Relaxed crystal structures

Hf2Ti3Sn4N3 (R3m), relaxed in r2SCAN:
{"group": "R3m", "cell": {"a": 3.186, "c": 66.409}, "sites": [["Hf", "3a", 0, 0, 0], ["N", "3a", 0, 0, 0.3527], ["Ti", "3a", 0, 0, 0.7034], ["Sn", "3a", 0, 0, 0.0702], ["Sn", "3a", 0, 0, 0.1138], ["Ti", "3a", 0, 0, 0.814], ["N", "3a", 0, 0, 0.4971], ["Hf", "3a", 0, 0, 0.1831], ["Sn", "3a", 0, 0, 0.8858], ["Sn", "3a", 0, 0, 0.9297], ["Ti", "3a", 0, 0, 0.2966], ["N", "3a", 0, 0, 0.6473]]}

HfTiPbN (P-6m2), relaxed in r2SCAN:
{"group": "P-6m2", "cell": {"a": 3.296, "c": 13.875}, "sites": [["Pb", "1e", "2/3", "1/3", 0], ["Ti", "2h", "1/3", "2/3", 0.1685], ["N", "2g", 0, 0, 0.2402], ["Hf", "2i", "2/3", "1/3", 0.3236], ["Pb", "1d", "1/3", "2/3", 0.5]]}

Ti2Sn2N (P63/mmc), relaxed in r2SCAN:
{"group": "P6_3/mmc", "cell": {"a": 3.171, "c": 19.275}, "sites": [["Ti", "4f", "1/3", "2/3", 0.0551], ["Sn", "4f", "1/3", "2/3", 0.6736], ["N", "2a", 0, 0, 0]]}

Ti2Sn2N (R-3m), relaxed in r2SCAN:
{"group": "R-3m", "cell": {"a": 3.15, "c": 28.909}, "sites": [["N", "3a", 0, 0, 0], ["Ti", "6c", 0, 0, 0.3714], ["Sn", "6c", 0, 0, 0.7846]]}

Ti13Sn8N7 (R-3m), relaxed in r2SCAN:
{"group": "R-3m", "cell": {"a": 3.143, "c": 146.028}, "sites": [["Ti", "3a", 0, 0, 0], ["N", "6c", 0, 0, 0.3416], ["Ti", "6c", 0, 0, 0.6822], ["Sn", "6c", 0, 0, 0.0312], ["Sn", "6c", 0, 0, 0.0514], ["Ti", "6c", 0, 0, 0.7338], ["N", "6c", 0, 0, 0.4078], ["Ti", "6c", 0, 0, 0.0818], ["Sn", "6c", 0, 0, 0.7642], ["Ti", "6c", 0, 0, 0.1133], ["N", "6c", 0, 0, 0.4539], ["Ti", "6c", 0, 0, 0.7945], ["Sn", "6c", 0, 0, 0.1436], ["Ti", "6c", 0, 0, 0.8261], ["N", "3b", 0, 0, 0.5]]}

Ti5Ge4N3 (R-3m), relaxed in r2SCAN:
{"group": "R-3m", "cell": {"a": 3.02, "c": 59.917}, "sites": [["Ti", "3a", 0, 0, 0], ["N", "6c", 0, 0, 0.3537], ["Ti", "6c", 0, 0, 0.7066], ["Ge", "6c", 0, 0, 0.0733], ["Ge", "6c", 0, 0, 0.1139], ["Ti", "6c", 0, 0, 0.8139], ["N", "3b", 0, 0, 0.5]]}

Ti13Sn8N7 (R3m), relaxed in r2SCAN:
{"group": "R3m", "cell": {"a": 3.12, "c": 148.292}, "sites": [["Ti", "3a", 0, 0, 0], ["N", "3a", 0, 0, 0.3415], ["Ti", "3a", 0, 0, 0.682], ["Sn", "3a", 0, 0, 0.0309], ["Ti", "3a", 0, 0, 0.7131], ["N", "3a", 0, 0, 0.3871], ["Ti", "3a", 0, 0, 0.0612], ["Sn", "3a", 0, 0, 0.7433], ["Ti", "3a", 0, 0, 0.0921], ["N", "3a", 0, 0, 0.433], ["Ti", "3a", 0, 0, 0.7738], ["Sn", "3a", 0, 0, 0.123], ["Sn", "3a", 0, 0, 0.1437], ["Sn", "3a", 0, 0, 0.1645], ["Ti", "3a", 0, 0, 0.847], ["N", "3a", 0, 0, 0.5211], ["Ti", "3a", 0, 0, 0.1953], ["Sn", "3a", 0, 0, 0.8774], ["Ti", "3a", 0, 0, 0.2263], ["N", "3a", 0, 0, 0.567], ["Ti", "3a", 0, 0, 0.9077], ["Sn", "3a", 0, 0, 0.2566], ["Ti", "3a", 0, 0, 0.9388], ["N", "3a", 0, 0, 0.6129], ["Ti", "3a", 0, 0, 0.2869], ["Sn", "3a", 0, 0, 0.9691], ["Ti", "3a", 0, 0, 0.318], ["N", "3a", 0, 0, 0.6585]]}

Ti13Sn8N7 (R3m), relaxed in r2SCAN:
{"group": "R3m", "cell": {"a": 3.149, "c": 146.765}, "sites": [["Ti", "3a", 0, 0, 0], ["N", "3a", 0, 0, 0.3417], ["Ti", "3a", 0, 0, 0.6819], ["Sn", "3a", 0, 0, 0.0314], ["Sn", "3a", 0, 0, 0.0523], ["Sn", "3a", 0, 0, 0.0733], ["Ti", "3a", 0, 0, 0.756], ["N", "3a", 0, 0, 0.4298], ["Ti", "3a", 0, 0, 0.1038], ["Sn", "3a", 0, 0, 0.7862], ["Ti", "3a", 0, 0, 0.1352], ["N", "3a", 0, 0, 0.4757], ["Ti", "3a", 0, 0, 0.8162], ["Sn", "3a", 0, 0, 0.1653], ["Ti", "3a", 0, 0, 0.8476], ["N", "3a", 0, 0, 0.5215], ["Ti", "3a", 0, 0, 0.1953], ["Sn", "3a", 0, 0, 0.8777], ["Ti", "3a", 0, 0, 0.2267], ["N", "3a", 0, 0, 0.5672], ["Ti", "3a", 0, 0, 0.9077], ["Sn", "3a", 0, 0, 0.2567], ["Ti", "3a", 0, 0, 0.9391], ["N", "3a", 0, 0, 0.613], ["Ti", "3a", 0, 0, 0.2868], ["Sn", "3a", 0, 0, 0.9692], ["Ti", "3a", 0, 0, 0.3182], ["N", "3a", 0, 0, 0.6585]]}
